Relaxed surfaces of Ba3HfTi2O9 (P-3m1)

Miller indices refer to the conventional cell with roughly a = 5.7 Å, c = 7.0 Å. A slab's termination, or an adsorbate's site, needn't be the most stable one. Unless it was free, the lattice is the bulk crystal's, which may come from another functional.

A (10-10) slab (6 Ba, 2 Hf, 18 O and 4 Ti atoms), relaxed in r2SCAN:
30
Lattice="5.7301 0 0 0 7.025 0 0 0 25.7248" pbc="T T F"
O 0.096 0.282 7.593
Ba 0.093 4.937 8.482
O 2.957 4.971 8.801
Ti 0.095 1.271 9.001
O 1.526 2.362 9.414
O 4.395 2.363 9.41
Hf 2.959 3.635 10.179
O 0.096 0.003 10.34
Ba 2.961 0.025 10.425
O 1.478 4.724 11.243
O 4.447 4.723 11.241
O 2.962 2.292 12.065
Ba 0.097 2.359 12.109
Ti 0.095 5.786 12.113
O 1.531 0.002 12.863
O 4.396 7.023 12.861
Ti 2.96 1.239 13.611
Ba 2.962 4.666 13.615
O 0.097 4.733 13.66
O 1.582 2.302 14.484
O 4.343 2.301 14.482
Ba 0.096 7 15.3
O 2.961 7.022 15.385
Hf 0.094 3.39 15.546
O 1.53 4.662 16.315
O 4.391 4.663 16.311
Ti 2.96 5.754 16.723
O 0.092 2.054 16.924
Ba 2.958 2.088 17.243
O 2.961 6.743 18.132

A (10-10) slab with CO added as an adsorbate (12 Ba, 1 C, 4 Hf, 37 O and 8 Ti atoms), relaxed in r2SCAN with the first 32 atoms held:
62
Lattice="5.7301 7.025 0 -5.7301 7.025 0 0 0 25.7248" pbc="T T F"
O 0.096 0.282 6.343
O 0.096 7.307 6.343
Ba 0.093 4.937 7.232
Ba 0.093 11.962 7.232
O -2.773 4.971 7.551
O 2.957 4.971 7.551
Ti 0.095 1.271 7.751
Ti 0.095 8.296 7.751
O -1.335 2.363 8.16
O 1.526 2.362 8.164
O -1.335 9.388 8.16
O 1.526 9.387 8.164
Hf -2.771 3.635 8.929
Hf 2.959 3.635 8.929
O -5.634 7.028 9.09
O 0.096 7.028 9.09
Ba -2.769 7.05 9.175
Ba 2.961 7.05 9.175
O -1.283 4.723 9.991
O 1.478 4.724 9.993
O -1.283 11.748 9.991
O 1.478 11.749 9.993
O -2.768 9.317 10.815
O 2.962 9.317 10.815
Ba 0.097 2.359 10.859
Ti 0.095 5.786 10.863
Ba 0.097 9.384 10.859
Ti 0.095 12.811 10.863
O -4.2 7.027 11.613
O -1.334 7.023 11.611
O 1.531 7.027 11.613
O 4.396 7.023 11.611
Ba -2.769 4.668 12.365
O 0.095 4.732 12.409
Ba 2.961 4.665 12.366
Ti -2.77 8.264 12.364
Ti 2.96 8.263 12.359
O 0.099 11.757 12.409
O -1.389 2.3 13.235
O 1.581 2.303 13.232
O -1.385 9.327 13.231
O 1.583 9.325 13.235
Ba -5.632 7.001 14.049
Ba 0.094 7.001 14.05
O -2.768 7.018 14.128
O 2.961 7.019 14.146
Hf 0.096 3.39 14.294
Hf 0.095 10.414 14.295
O -1.339 4.66 15.065
O 1.529 4.67 15.053
O -1.334 11.698 15.052
O 1.533 11.685 15.063
Ti 2.961 5.748 15.48
Ti -2.769 5.756 15.471
O 0.095 2.057 15.675
O 0.101 9.082 15.676
Ba -2.772 9.126 16.018
Ba 2.961 9.119 15.976
O -2.772 6.739 16.884
O 2.963 6.745 16.894
C 3.018 4.405 18.394
O 3.057 4.885 19.411

A (10-10) slab with CO added as an adsorbate (12 Ba, 1 C, 4 Hf, 37 O and 8 Ti atoms), relaxed in r2SCAN with the first 32 atoms held:
62
Lattice="5.7301 7.025 0 -5.7301 7.025 0 0 0 25.7248" pbc="T T F"
O 0.096 0.282 6.343
O 0.096 7.307 6.343
Ba 0.093 4.937 7.232
Ba 0.093 11.962 7.232
O -2.773 4.971 7.551
O 2.957 4.971 7.551
Ti 0.095 1.271 7.751
Ti 0.095 8.296 7.751
O -1.335 2.363 8.16
O 1.526 2.362 8.164
O -1.335 9.388 8.16
O 1.526 9.387 8.164
Hf -2.771 3.635 8.929
Hf 2.959 3.635 8.929
O -5.634 7.028 9.09
O 0.096 7.028 9.09
Ba -2.769 7.05 9.175
Ba 2.961 7.05 9.175
O -1.283 4.723 9.991
O 1.478 4.724 9.993
O -1.283 11.748 9.991
O 1.478 11.749 9.993
O -2.768 9.317 10.815
O 2.962 9.317 10.815
Ba 0.097 2.359 10.859
Ti 0.095 5.786 10.863
Ba 0.097 9.384 10.859
Ti 0.095 12.811 10.863
O -4.2 7.027 11.613
O -1.334 7.023 11.611
O 1.531 7.027 11.613
O 4.396 7.023 11.611
Ba -2.769 4.666 12.364
O 0.097 4.732 12.409
Ba 2.961 4.666 12.365
Ti -2.77 8.265 12.364
Ti 2.96 8.263 12.36
O 0.097 11.758 12.41
O -1.387 2.3 13.233
O 1.58 2.303 13.229
O -1.386 9.325 13.231
O 1.582 9.328 13.233
Ba -5.634 7.001 14.048
Ba 0.095 7.001 14.049
O -2.769 7.026 14.14
O 2.962 7.022 14.135
Hf 0.097 3.388 14.294
Hf 0.095 10.413 14.297
O -1.342 4.661 15.058
O 1.528 4.665 15.063
O -1.34 11.686 15.063
O 1.531 11.689 15.062
Ti -2.768 5.752 15.471
Ti 2.96 5.755 15.473
O 0.097 2.055 15.674
O 0.104 9.078 15.675
Ba -2.773 9.125 16.014
Ba 2.961 9.114 15.987
O -2.76 6.72 16.899
O 2.958 6.746 16.882
C -1.958 8.377 18.98
O -1.649 7.713 19.834

A (10-10) slab (12 Ba, 4 Hf, 36 O and 8 Ti atoms), relaxed in r2SCAN with the first 32 atoms held:
60
Lattice="5.7301 7.025 0 -5.7301 7.025 0 0 0 25.7248" pbc="T T F"
O 0.096 0.282 6.343
O 0.096 7.307 6.343
Ba 0.093 4.937 7.232
Ba 0.093 11.962 7.232
O -2.773 4.971 7.551
O 2.957 4.971 7.551
Ti 0.095 1.271 7.751
Ti 0.095 8.296 7.751
O -1.335 2.363 8.16
O 1.526 2.362 8.164
O -1.335 9.388 8.16
O 1.526 9.387 8.164
Hf -2.771 3.635 8.929
Hf 2.959 3.635 8.929
O -5.634 7.028 9.09
O 0.096 7.028 9.09
Ba -2.769 7.05 9.175
Ba 2.961 7.05 9.175
O -1.283 4.723 9.991
O 1.478 4.724 9.993
O -1.283 11.748 9.991
O 1.478 11.749 9.993
O -2.768 9.317 10.815
O 2.962 9.317 10.815
Ba 0.097 2.359 10.859
Ti 0.095 5.786 10.863
Ba 0.097 9.384 10.859
Ti 0.095 12.811 10.863
O -4.2 7.027 11.613
O -1.334 7.023 11.611
O 1.531 7.027 11.613
O 4.396 7.023 11.611
Ba -2.769 4.666 12.366
O 0.097 4.733 12.409
Ba 2.961 4.664 12.366
Ti -2.77 8.264 12.361
Ti 2.96 8.263 12.362
O 0.097 11.758 12.409
O -1.387 2.302 13.233
O 1.583 2.302 13.232
O -1.387 9.326 13.232
O 1.582 9.328 13.234
Ba -5.634 7.001 14.05
Ba 0.096 7.002 14.05
O -2.768 7.023 14.137
O 2.962 7.025 14.132
Hf 0.096 3.39 14.297
Hf 0.096 10.415 14.297
O -1.338 4.662 15.065
O 1.531 4.667 15.06
O -1.337 11.692 15.06
O 1.531 11.688 15.063
Ti -2.769 5.754 15.474
Ti 2.962 5.756 15.471
O 0.099 2.056 15.676
O 0.097 9.082 15.676
Ba -2.77 9.112 15.994
Ba 2.961 9.115 15.995
O -2.77 6.743 16.883
O 2.961 6.748 16.879

A (10-10) slab (12 Ba, 4 Hf, 36 O and 8 Ti atoms), relaxed in HSE06+D4 with the first 32 atoms held:
60
Lattice="5.7301 7.025 0 -5.7301 7.025 0 0 0 25.7248" pbc="T T F"
O 0.096 0.282 6.343
O 0.096 7.307 6.343
Ba 0.093 4.937 7.232
Ba 0.093 11.962 7.232
O -2.773 4.971 7.551
O 2.957 4.971 7.551
Ti 0.095 1.271 7.751
Ti 0.095 8.296 7.751
O -1.335 2.363 8.16
O 1.526 2.362 8.164
O -1.335 9.388 8.16
O 1.526 9.387 8.164
Hf -2.771 3.635 8.929
Hf 2.959 3.635 8.929
O -5.634 7.028 9.09
O 0.096 7.028 9.09
Ba -2.769 7.05 9.175
Ba 2.961 7.05 9.175
O -1.283 4.723 9.991
O 1.478 4.724 9.993
O -1.283 11.748 9.991
O 1.478 11.749 9.993
O -2.768 9.317 10.815
O 2.962 9.317 10.815
Ba 0.097 2.359 10.859
Ti 0.095 5.786 10.863
Ba 0.097 9.384 10.859
Ti 0.095 12.811 10.863
O -4.2 7.027 11.613
O -1.334 7.023 11.611
O 1.531 7.027 11.613
O 4.396 7.023 11.611
Ba -2.769 4.667 12.331
Ba 2.961 4.667 12.331
Ti -2.771 8.268 12.343
Ti 2.959 8.268 12.343
O 0.097 4.739 12.381
O 0.097 11.764 12.381
O -1.391 2.305 13.198
O 1.584 2.306 13.201
O -1.391 9.33 13.198
O 1.584 9.331 13.201
Ba -5.635 7.017 14.012
Ba 0.095 7.017 14.012
O -2.77 7.036 14.1
O 2.96 7.036 14.1
Hf 0.094 3.401 14.258
Hf 0.094 10.426 14.258
O -1.346 4.677 15.008
O 1.53 4.681 15.008
O -1.346 11.702 15.008
O 1.53 11.706 15.008
Ti -2.771 5.759 15.418
Ti 2.959 5.759 15.418
O 0.092 2.065 15.629
O 0.092 9.09 15.629
Ba -2.768 9.099 15.936
Ba 2.963 9.099 15.936
O -2.77 6.74 16.816
O 2.96 6.74 16.816

A (10-10) slab with CO added as an adsorbate (12 Ba, 1 C, 4 Hf, 37 O and 8 Ti atoms), relaxed in HSE06+D4 with the first 32 atoms held:
62
Lattice="5.7301 7.025 0 -5.7301 7.025 0 0 0 25.7248" pbc="T T F"
O 0.096 0.282 6.343
O 0.096 7.307 6.343
Ba 0.093 4.937 7.232
Ba 0.093 11.962 7.232
O -2.773 4.971 7.551
O 2.957 4.971 7.551
Ti 0.095 1.271 7.751
Ti 0.095 8.296 7.751
O -1.335 2.363 8.16
O 1.526 2.362 8.164
O -1.335 9.388 8.16
O 1.526 9.387 8.164
Hf -2.771 3.635 8.929
Hf 2.959 3.635 8.929
O -5.634 7.028 9.09
O 0.096 7.028 9.09
Ba -2.769 7.05 9.175
Ba 2.961 7.05 9.175
O -1.283 4.723 9.991
O 1.478 4.724 9.993
O -1.283 11.748 9.991
O 1.478 11.749 9.993
O -2.768 9.317 10.815
O 2.962 9.317 10.815
Ba 0.097 2.359 10.859
Ti 0.095 5.786 10.863
Ba 0.097 9.384 10.859
Ti 0.095 12.811 10.863
O -4.2 7.027 11.613
O -1.334 7.023 11.611
O 1.531 7.027 11.613
O 4.396 7.023 11.611
Ba -2.769 4.669 12.33
Ba 2.961 4.666 12.33
Ti -2.77 8.267 12.347
Ti 2.96 8.267 12.343
O 0.096 4.738 12.382
O 0.099 11.763 12.382
O -1.391 2.302 13.201
O 1.583 2.303 13.2
O -1.389 9.329 13.2
O 1.585 9.327 13.201
Ba -5.631 7.015 14.009
Ba 0.095 7.015 14.01
O -2.767 7.027 14.095
O 2.961 7.03 14.104
Hf 0.097 3.397 14.259
Hf 0.097 10.423 14.258
O -1.339 4.675 15.01
O 1.536 4.679 14.999
O -1.335 11.711 14.999
O 1.539 11.697 15.008
Ti -2.767 5.757 15.418
Ti 2.962 5.752 15.418
O 0.09 2.062 15.631
O 0.102 9.087 15.631
Ba 2.966 9.097 15.926
Ba -2.766 9.106 15.96
O -2.768 6.732 16.822
O 2.961 6.733 16.825
C 2.852 4.297 18.406
O 2.777 4.801 19.403
